Relaxed surfaces of VMgS2 (P4/mmm)

Miller indices refer to the conventional cell with roughly a = 3.6 Å, c = 5.2 Å. A slab's termination, or an adsorbate's site, needn't be the most stable one. Unless it was free, the lattice is the bulk crystal's, which may come from another functional.

A (110) slab (10 Mg, 20 S and 10 V atoms), relaxed in r2SCAN+rVV10:
40
Lattice="7.2347 0 0 0.0036 7.2347 0 0 0 24.7915" pbc="T T F"
S 1.834 1.833 7.238
S 5.428 1.809 7.174
S 1.812 5.427 7.174
S 5.453 5.451 7.238
V 0.044 0.044 7.433
Mg 3.617 0 7.356
Mg 0.002 3.617 7.356
V 3.663 3.661 7.433
V 1.764 1.763 9.809
Mg 5.385 1.767 9.777
S 7.193 3.574 9.848
Mg 1.77 5.384 9.777
V 5.383 5.38 9.809
S 3.578 7.192 9.848
S 3.572 3.57 9.867
S 7.191 7.188 9.867
S 1.73 1.729 12.396
S 5.347 1.729 12.396
V 3.539 3.537 12.396
Mg 7.157 3.537 12.396
S 1.731 5.346 12.396
S 5.349 5.346 12.396
Mg 3.541 7.155 12.396
V 7.158 7.155 12.396
S 3.506 3.505 14.925
S 7.12 3.501 14.944
S 3.504 7.118 14.944
S 7.126 7.122 14.925
V 1.695 1.694 14.982
Mg 5.309 1.691 15.015
Mg 1.693 5.308 15.015
V 5.314 5.312 14.982
V 3.415 3.414 17.358
Mg 7.077 3.458 17.436
V 7.035 7.031 17.358
Mg 3.461 7.075 17.436
S 1.625 1.624 17.553
S 5.266 1.648 17.618
S 5.244 5.242 17.553
S 1.651 5.266 17.618

A (001) slab (6 Mg, 12 S and 6 V atoms), relaxed in r2SCAN+rVV10 with the first 8 atoms held:
24
Lattice="3.658 0 0 0 7.1562 0 0 0 27.346" pbc="T T F"
S 0 0 12.394
Mg 1.829 1.789 12.394
S 0 3.578 12.394
Mg 1.829 5.367 12.394
V 0 0 14.952
S 1.829 1.789 14.952
V 0 3.578 14.952
S 1.829 5.367 14.952
S 0 0 7.207
S 0 3.578 7.207
Mg 1.829 1.789 7.374
Mg 1.829 5.367 7.374
V 0 0 9.799
V 0 3.578 9.799
S 1.829 1.789 9.853
S 1.829 5.367 9.853
S 0 0 17.484
S 0 3.578 17.484
Mg 1.829 1.789 17.558
Mg 1.829 5.367 17.558
V 0 0 19.942
V 0 3.578 19.942
S 1.829 1.789 20.141
S 1.829 5.367 20.141
